Relaxed point defects in BiScO4 (I41md)

Each is one defect in a periodic cell, named by the atoms that it adds and removes. Nearby atoms may have rearranged, and its site needn't be the most stable one. Unless it was free, the lattice is the bulk crystal's, which may come from another functional.

O in place of one Bi atom (Bi7O33Sc8, charge -4, atomic moments summing to 0.9 μB), loosely relaxed in r2SCAN+rVV10:
48
Lattice="0 6.8475 -6.5776 6.8475 0 -6.5776 -6.8475 0 -6.5776" pbc="T T T"
O 1.44 6.386 -17.879
Sc 0.135 6.793 -16.567
O -0.101 4.794 -16.12
Sc 0.029 3.197 -14.813
O 3.41 5.479 -13.258
O -0.011 4.807 -13.218
O -3.321 5.463 -13.232
O 0.091 2.164 -13.047
O 6.258 6.348 -12.909
O 5.556 6.476 -11.672
Sc -3.514 6.748 -11.581
O 1.345 6.794 -11.565
Sc 3.346 6.752 -11.619
O 4.711 3.345 -11.476
O -4.58 3.414 -11.488
O -2.056 3.447 -11.514
Bi 0.045 3.484 -11.529
O 2.154 3.611 -11.499
O -3.236 1.271 -9.98
O 3.172 1.335 -9.953
O 0.046 2.07 -9.939
O -0.031 4.761 -9.891
O 3.576 5.518 -9.895
Bi -3.349 3.384 -9.823
Bi 3.451 3.413 -9.823
O -3.262 5.484 -9.824
Sc 0.031 3.332 -8.363
O 1.402 6.825 -8.42
O -1.348 0.132 -8.254
Bi -3.46 0.017 -8.201
O 1.347 0.068 -8.218
Bi 3.468 0.053 -8.228
O -4.706 3.33 -8.248
O -2.03 3.317 -8.217
O 4.771 3.272 -8.23
O 2.086 3.482 -8.219
O -0.637 5.053 -6.735
Bi -0.055 0.074 -6.555
O -3.461 1.329 -6.556
O 0.043 2.179 -6.625
Sc -3.391 3.386 -6.611
Sc 3.492 3.399 -6.619
O 3.417 1.325 -6.546
O -1.365 0.017 -4.956
Bi 0.08 3.693 -4.814
O 0.145 2.125 -3.389
Sc 0.002 0.058 -3.295
O -1.427 0.368 -1.958

Sc in place of one O atom (Bi8O31Sc9, charge +1), loosely relaxed in r2SCAN+rVV10:
48
Lattice="0 6.8475 -6.5776 6.8475 0 -6.5776 -6.8475 0 -6.5776" pbc="T T T"
O -0.218 4.741 -16.558
Sc -0.138 6.844 -16.448
O 1.448 6.612 -15.171
Sc -0.023 3.497 -14.897
Bi -3.526 6.657 -14.868
Bi 3.459 6.825 -14.807
O 0.241 2.07 -13.234
Sc 2.868 3.613 -13.153
O -3.449 5.499 -13.155
O 0.338 4.547 -13.066
O 3.16 5.602 -13.105
Bi 0.54 6.64 -13.077
Bi -6.768 6.821 -13.084
O 4.566 3.241 -11.762
O -1.321 0.235 -11.584
O -2.111 3.153 -11.595
Sc -3.491 6.756 -11.526
O 1.344 0.064 -11.422
Bi -0.044 3.183 -11.44
O -4.562 3.589 -11.395
O 2.038 3.349 -11.32
O -0.261 4.842 -10.183
O 3.682 5.492 -9.994
O 3.592 1.283 -9.879
Bi 3.564 3.378 -9.859
O -3.043 5.516 -9.9
O -3.398 1.318 -9.782
Bi -3.234 3.416 -9.782
O -0.092 2.158 -9.651
Sc 0.117 3.997 -8.456
O -4.757 3.599 -8.414
O 2.099 3.556 -8.34
O 1.225 6.498 -8.332
O 4.766 3.447 -8.157
O -1.413 0.2 -8.093
O -1.31 6.687 -8.128
O -2.016 3.399 -7.996
O -3.621 1.335 -6.702
O 3.132 1.353 -6.684
Sc -1.718 1.766 -6.667
Sc 3.335 3.426 -6.651
O 0.099 4.749 -6.541
O -1.353 0.4 -5.184
Sc 3.471 0.169 -4.97
Bi 0.161 3.294 -4.843
O 1.445 0.091 -4.59
Sc -0.206 0.091 -3.413
O -0.07 2.043 -3.064

Sc in place of one O atom (Bi8O31Sc9, charge +3), loosely relaxed in r2SCAN+rVV10:
48
Lattice="0 6.8475 -6.5776 6.8475 0 -6.5776 -6.8475 0 -6.5776" pbc="T T T"
O 1.353 6.715 -17.983
O -0.276 4.935 -16.201
O 1.473 6.832 -15.131
Bi -3.463 6.642 -14.855
Sc -0.11 3.362 -14.794
Bi 3.517 6.83 -14.824
O 0.244 2.068 -13.167
Sc 2.871 3.59 -13.232
O -3.418 5.448 -13.175
O 3.167 5.561 -13.172
O 0.298 4.585 -13.123
Bi 0.549 6.651 -13.116
Bi -6.72 6.822 -13.088
O 4.807 3.3 -11.698
O -1.278 0.08 -11.587
O -2.176 3.217 -11.602
Bi -0.081 3.312 -11.471
Sc -3.453 6.69 -11.544
O 2.063 3.354 -11.378
O -4.745 3.458 -11.437
O -0.255 4.923 -10.189
O 3.673 5.434 -9.968
O 3.674 1.25 -9.947
O -3.122 5.457 -9.887
Sc -0.125 0.172 -9.839
O -3.353 1.262 -9.813
Bi 3.49 3.338 -9.843
Bi -3.303 3.358 -9.796
O -0.146 2.25 -9.717
Sc 0.053 3.989 -8.491
O -4.845 3.504 -8.44
O 2.021 3.487 -8.342
O 1.26 6.534 -8.321
O 4.711 3.307 -8.156
O -1.232 6.686 -8.155
O -1.341 0.262 -8.054
O -2.071 3.379 -8.006
O 3.251 1.307 -6.663
Sc 3.257 3.366 -6.664
O -3.58 1.33 -6.639
Sc -1.697 1.795 -6.638
O 0.089 4.615 -6.511
O -1.278 0.363 -5.227
Sc 3.507 0.071 -4.995
O 1.472 0.052 -4.648
Bi 0.054 3.768 -4.631
Sc -0.153 0.148 -3.456
O -0.09 2.188 -3.31

Sc in place of one O atom (Bi8O31Sc9, charge +5), loosely relaxed in r2SCAN+rVV10:
48
Lattice="0 6.8475 -6.5776 6.8475 0 -6.5776 -6.8475 0 -6.5776" pbc="T T T"
O -1.257 6.64 -18.138
O 1.339 6.617 -18.007
O -0.192 4.98 -16.025
Sc -0.149 3.201 -14.833
Bi -3.44 6.688 -14.818
Sc 2.822 3.595 -13.25
O 0.368 4.473 -13.195
O -3.354 5.446 -13.208
O 3.091 5.562 -13.219
Bi 0.388 6.495 -13.172
O 0.09 2.019 -13.119
Bi -6.751 6.78 -13.105
O -2.19 3.372 -11.57
O 4.784 3.399 -11.648
Sc 3.531 6.845 -11.591
Bi -0.103 3.309 -11.465
Sc -3.464 6.626 -11.53
O 2.037 3.286 -11.4
O -4.755 3.504 -11.429
O -0.133 4.968 -10.234
O 3.639 1.224 -9.963
O 3.554 5.459 -9.931
Sc -0.104 0.202 -9.836
O -3.211 1.217 -9.829
Bi -3.342 3.343 -9.79
Bi 3.442 3.34 -9.845
O -3.255 5.466 -9.808
O -0.19 2.242 -9.739
Sc 0.022 3.97 -8.517
O -4.88 3.314 -8.444
O 1.403 0.259 -8.3
O 1.986 3.454 -8.331
O 1.294 6.69 -8.299
Bi 3.544 0.026 -8.21
O 4.687 3.304 -8.208
O -1.19 6.64 -8.213
O -1.205 0.33 -7.961
O -2.091 3.364 -8.016
Sc 3.248 3.356 -6.668
O -3.544 1.332 -6.599
O 3.568 1.324 -6.616
Sc -1.694 1.92 -6.541
O 0.111 4.569 -6.543
O -1.21 0.294 -5.3
O 1.435 0.226 -4.944
Bi 0.063 3.96 -4.58
Sc -0.064 0.191 -3.477
O -0.128 2.223 -3.456

Sc in place of one O atom (Bi8O31Sc9, charge +2, atomic moments summing to 0.9 μB), loosely relaxed in r2SCAN+rVV10:
48
Lattice="0 6.8475 -6.5776 6.8475 0 -6.5776 -6.8475 0 -6.5776" pbc="T T T"
O -0.198 4.757 -16.548
O 1.396 6.667 -15.055
Sc -0.035 3.475 -14.909
Bi -3.519 6.633 -14.862
Bi 3.472 6.825 -14.788
O 0.243 2.069 -13.237
Sc 2.859 3.618 -13.156
O 0.313 4.518 -13.076
O -3.433 5.495 -13.145
O 3.162 5.6 -13.097
Bi 0.481 6.571 -13.065
Bi -6.749 6.828 -13.086
O 4.572 3.213 -11.753
O -1.308 0.241 -11.59
O -2.119 3.148 -11.582
Sc -3.505 6.766 -11.529
O 1.345 0.075 -11.398
Bi -0.055 3.161 -11.427
O -4.573 3.571 -11.401
O 2.029 3.336 -11.326
O -0.25 4.855 -10.212
O 3.685 5.493 -10.001
Sc -0.162 0.006 -9.873
O 3.626 1.266 -9.877
Bi 3.548 3.373 -9.86
O -3.089 5.526 -9.888
O -3.38 1.295 -9.766
Bi -3.256 3.413 -9.781
O -0.099 2.161 -9.63
Sc 0.122 4.022 -8.466
O -4.771 3.601 -8.411
O 2.096 3.557 -8.338
O 1.229 6.482 -8.349
O 4.762 3.449 -8.174
O -1.295 6.685 -8.126
O -1.351 0.191 -8.046
O -2.026 3.42 -8.006
O -3.619 1.326 -6.712
O 3.176 1.357 -6.685
Sc -1.732 1.804 -6.701
Sc 3.344 3.418 -6.653
O 0.115 4.761 -6.536
O -1.298 0.391 -5.234
Sc 3.501 0.181 -4.98
Bi 0.15 3.324 -4.85
O 1.431 0.136 -4.66
Sc -0.226 0.093 -3.397
O -0.062 2.043 -3.105

Sc in place of one O atom (Bi8O31Sc9, charge +4, atomic moments summing to 0.8 μB), loosely relaxed in r2SCAN+rVV10:
48
Lattice="0 6.8475 -6.5776 6.8475 0 -6.5776 -6.8475 0 -6.5776" pbc="T T T"
O -1.267 6.83 -18.144
O 1.349 6.699 -17.991
O -0.222 4.96 -16.124
Sc -0.134 3.286 -14.806
Bi -3.451 6.638 -14.839
Bi 3.534 6.833 -14.801
O 0.17 2.025 -13.157
Sc 2.826 3.597 -13.236
O -3.374 5.447 -13.169
O 3.124 5.561 -13.177
O 0.362 4.491 -13.14
Bi 0.435 6.535 -13.139
Bi -6.737 6.79 -13.094
O 4.804 3.326 -11.676
O -2.186 3.263 -11.582
Bi -0.096 3.273 -11.458
Sc -3.465 6.691 -11.541
O 2.049 3.279 -11.381
O -4.759 3.457 -11.439
O -0.183 4.953 -10.251
O 3.604 5.44 -9.973
O 3.681 1.234 -9.942
O -3.207 5.463 -9.863
Sc -0.114 0.189 -9.835
O -3.289 1.235 -9.809
Bi -3.332 3.349 -9.796
Bi 3.463 3.334 -9.842
O -0.17 2.254 -9.693
Sc 0.04 4.03 -8.51
O 1.433 0.16 -8.387
O -4.87 3.428 -8.445
O 2 3.486 -8.334
O 1.275 6.557 -8.313
O 4.699 3.352 -8.184
O -1.207 6.604 -8.189
O -1.265 0.278 -8
O -2.087 3.401 -8.022
O 3.469 1.324 -6.658
Sc 3.252 3.363 -6.668
O -3.563 1.335 -6.639
Sc -1.704 1.873 -6.634
O 0.096 4.596 -6.516
O -1.232 0.36 -5.274
Sc 3.524 0.062 -5.009
O 1.448 0.209 -4.826
Bi 0.054 3.832 -4.602
Sc -0.112 0.17 -3.464
O -0.116 2.192 -3.352

Sc in place of one Bi atom (Bi7O32Sc9, charge -2), loosely relaxed in r2SCAN+rVV10:
48
Lattice="0 6.8475 -6.5776 6.8475 0 -6.5776 -6.8475 0 -6.5776" pbc="T T T"
O 1.336 6.844 -18.131
Sc -0.002 6.846 -16.613
O 0.001 4.76 -16.451
Sc -0.001 3.359 -14.859
Bi -3.464 6.845 -14.762
O -1.323 6.844 -14.814
O 0.001 4.725 -13.17
O -3.4 5.486 -13.188
O 3.404 5.486 -13.19
Sc 0.001 0 -13.094
O 0.003 2.126 -13.15
O -1.337 0.004 -11.553
Sc -3.494 6.847 -11.593
O -4.717 3.426 -11.519
O -2.131 3.42 -11.519
Bi 0 3.377 -11.494
O 2.131 3.415 -11.519
O 4.716 3.432 -11.519
O 1.364 6.845 -11.542
O -3.404 1.313 -9.882
O 3.413 1.314 -9.885
O 0 2.086 -9.873
O 0.002 4.76 -9.939
O -3.442 5.536 -9.882
O 3.435 5.534 -9.886
Sc -0.002 6.847 -9.901
Bi -3.424 3.424 -9.833
Bi 3.423 3.424 -9.833
O -4.771 3.394 -8.258
O 4.771 3.394 -8.257
O -2.076 3.454 -8.259
Sc 0.001 3.489 -8.281
O 2.077 3.455 -8.257
O -1.313 6.843 -8.252
O 1.323 0.002 -8.236
Bi 3.463 0.003 -8.184
Sc -3.423 3.423 -6.652
Sc 3.424 3.423 -6.653
O -3.405 1.36 -6.612
O 3.4 1.361 -6.611
O -0.002 2.123 -6.593
O -0.003 4.722 -6.571
Bi 0 0 -6.535
O -1.363 0.003 -4.964
Sc 3.493 0 -5.016
Bi -0.001 3.47 -4.917
O -0.002 2.087 -3.362
O 1.312 0.003 -1.675

Sc in place of one Bi atom (Bi7O32Sc9, charge -1, atomic moments summing to 0.8 μB), loosely relaxed in r2SCAN+rVV10:
48
Lattice="0 6.8475 -6.5776 6.8475 0 -6.5776 -6.8475 0 -6.5776" pbc="T T T"
O 1.331 6.811 -18.13
Sc -0.001 6.847 -16.574
O -0.038 4.768 -16.464
Sc -0.001 3.36 -14.855
Bi -3.463 6.844 -14.767
O 1.324 6.819 -14.811
O -0.031 4.726 -13.175
O -3.378 5.49 -13.186
O 3.445 5.491 -13.187
Sc 0 0.001 -13.136
O 0.033 2.115 -13.136
O -1.331 0.04 -11.553
Sc -3.455 6.845 -11.591
O -2.13 3.388 -11.519
Bi -0.001 3.401 -11.496
O 4.719 3.389 -11.519
O -4.719 3.457 -11.518
O 2.127 3.455 -11.518
O 1.358 6.814 -11.544
O -3.433 1.311 -9.884
O 3.369 1.312 -9.889
O 0.037 2.078 -9.886
O -0.036 4.761 -9.932
O -3.415 5.537 -9.885
O 3.479 5.536 -9.89
Bi -3.424 3.424 -9.832
Bi 3.423 3.424 -9.835
O -4.774 3.437 -8.256
O -2.073 3.411 -8.257
O 4.772 3.361 -8.259
Sc 0.002 3.49 -8.277
O 2.076 3.488 -8.259
O 1.314 6.821 -8.256
O -1.324 0.025 -8.232
Bi 3.462 0.004 -8.189
Sc 3.423 3.423 -6.651
O -3.445 1.355 -6.609
O 3.376 1.357 -6.609
O 0.033 2.122 -6.6
Sc -3.424 3.423 -6.649
O -0.033 4.734 -6.557
Bi 0.001 0 -6.539
O -1.358 0.034 -4.967
Sc 3.456 0.003 -5.014
Bi 0 3.444 -4.918
O 0.035 2.086 -3.353
Sc 0 0 -3.323
O -1.315 0.025 -1.678

Bi in place of one O atom (Bi9O31Sc8, charge +5), loosely relaxed in r2SCAN+rVV10:
48
Lattice="0 6.8475 -6.5776 6.8475 0 -6.5776 -6.8475 0 -6.5776" pbc="T T T"
O 1.27 6.817 -17.935
Sc -0.697 6.323 -16.409
O -0.039 4.538 -16.332
Sc 0.065 3.086 -14.86
Bi 3.421 6.781 -14.762
O 0.212 4.913 -13.628
O -3.566 5.434 -13.325
Sc 3.316 3.385 -13.151
O 3.347 5.458 -13.188
Bi -0.025 0.173 -13.025
O 0.176 2.329 -12.868
Bi -0.404 4.196 -11.839
O -1.274 6.332 -11.737
O -2.236 3.323 -11.582
O 4.814 3.517 -11.587
Sc -3.425 6.568 -11.622
O 1.27 6.734 -11.551
O -1.43 0.227 -11.544
O -4.715 3.503 -11.45
O 2.168 3.464 -11.298
Bi 1.186 1.842 -10.152
O -3.523 1.275 -9.885
O 3.299 1.319 -9.936
O -0.059 4.673 -9.907
Sc -0.046 6.826 -9.919
Bi -3.409 3.379 -9.773
Bi 3.738 3.569 -9.799
O -3.271 5.495 -9.836
O 3.943 5.672 -9.775
O 1.236 0.128 -8.492
O 2.014 3.345 -8.499
O -4.752 3.218 -8.244
O -2.056 3.318 -8.2
Bi -3.509 0.147 -8.104
O -1.368 0.377 -8.147
O 4.799 3.223 -8.08
Sc -0.121 3.829 -8.084
Bi 0.118 0.197 -6.676
O 0.216 2.279 -6.653
Sc 3.174 3.328 -6.709
O 3.155 1.285 -6.645
O -3.501 1.3 -6.39
O 0.076 4.902 -6.419
Sc 3.338 0.001 -5.03
Bi 0.056 3.404 -4.886
O -0.188 1.952 -3.446
O -1.305 0.019 -1.58
O 1.212 0.137 -1.617

Bi in place of one Sc atom (Bi9O32Sc7, charge +2), loosely relaxed in r2SCAN+rVV10:
48
Lattice="0 6.8475 -6.5776 6.8475 0 -6.5776 -6.8475 0 -6.5776" pbc="T T T"
O -1.356 6.825 -18.121
O 0.024 4.777 -16.457
Bi -0.005 6.845 -16.508
Sc -0.002 3.357 -14.844
Bi -3.472 6.847 -14.77
O -1.303 6.821 -14.813
O 0.024 4.74 -13.196
O -3.444 5.506 -13.202
O 3.392 5.506 -13.204
Bi -6.845 6.846 -13.151
O -0.021 2.112 -13.129
Sc -3.371 6.844 -11.594
Sc 3.366 6.847 -11.593
O 1.353 0.015 -11.538
O -4.734 3.41 -11.515
O -2.117 3.436 -11.519
O 2.112 3.395 -11.515
Bi -0.003 3.471 -11.493
O 4.731 3.451 -11.517
O -1.343 6.822 -11.542
O -3.378 1.29 -9.877
O 3.419 1.292 -9.877
O -0.033 2.067 -9.883
O 0.007 4.76 -9.9
O -3.463 5.555 -9.876
O 3.431 5.554 -9.877
Sc -0.007 6.845 -9.949
Bi -3.425 3.423 -9.819
Bi 3.421 3.423 -9.819
O -4.783 3.387 -8.261
O 2.063 3.422 -8.261
O 4.78 3.422 -8.259
O -2.069 3.454 -8.258
Sc -0.002 3.486 -8.265
O 1.297 0.028 -8.24
Bi 3.463 0 -8.193
O -1.278 6.827 -8.233
Sc -3.428 3.421 -6.664
Sc 3.419 3.422 -6.665
O -3.406 1.338 -6.624
O 3.434 1.337 -6.622
O -0.021 2.105 -6.616
O 0.021 4.733 -6.552
Bi 0.002 -0.001 -6.516
O 1.339 0.019 -4.958
Bi 0 3.376 -4.916
O -0.016 2.083 -3.325
O 1.272 0.019 -1.661

Bi in place of one Sc atom (Bi9O32Sc7, charge +1, atomic moments summing to 0.9 μB), loosely relaxed in r2SCAN+rVV10:
48
Lattice="0 6.8475 -6.5776 6.8475 0 -6.5776 -6.8475 0 -6.5776" pbc="T T T"
O -1.358 6.825 -18.128
O 0.018 4.761 -16.465
Bi -0.005 6.846 -16.512
Sc -0.003 3.355 -14.848
Bi -3.463 6.847 -14.77
O -1.313 6.836 -14.807
O 0.008 4.742 -13.198
O -3.447 5.505 -13.189
O 3.4 5.504 -13.192
O -0.005 2.11 -13.137
Sc -3.377 6.845 -11.589
Sc 3.373 6.846 -11.589
O 1.354 0.019 -11.546
O -4.736 3.416 -11.518
O -2.116 3.428 -11.521
O 2.111 3.425 -11.515
O 4.73 3.419 -11.516
Bi -0.003 3.474 -11.498
O -1.347 6.825 -11.526
O -3.38 1.299 -9.881
O 3.393 1.299 -9.879
O -0.026 2.083 -9.889
O 0.008 4.768 -9.89
O -3.464 5.546 -9.881
O 3.457 5.546 -9.879
Sc -0.006 6.845 -9.946
Bi -3.424 3.422 -9.828
Bi 3.422 3.423 -9.825
O -4.78 3.386 -8.256
O 2.065 3.426 -8.254
O 4.778 3.418 -8.251
O -2.072 3.457 -8.254
Sc -0.002 3.488 -8.27
O -1.294 6.84 -8.256
O 1.308 0.012 -8.233
Bi 3.459 0 -8.193
Sc -3.428 3.421 -6.66
Sc 3.42 3.422 -6.658
O -3.411 1.34 -6.612
O 3.438 1.339 -6.61
O -0.006 2.104 -6.619
O 0.005 4.735 -6.56
Bi 0 6.846 -6.588
Bi 0 -0.001 -6.514
O 1.343 0.017 -4.944
Bi -0.002 3.372 -4.92
O -0.016 2.076 -3.314
O 1.29 0.005 -1.682
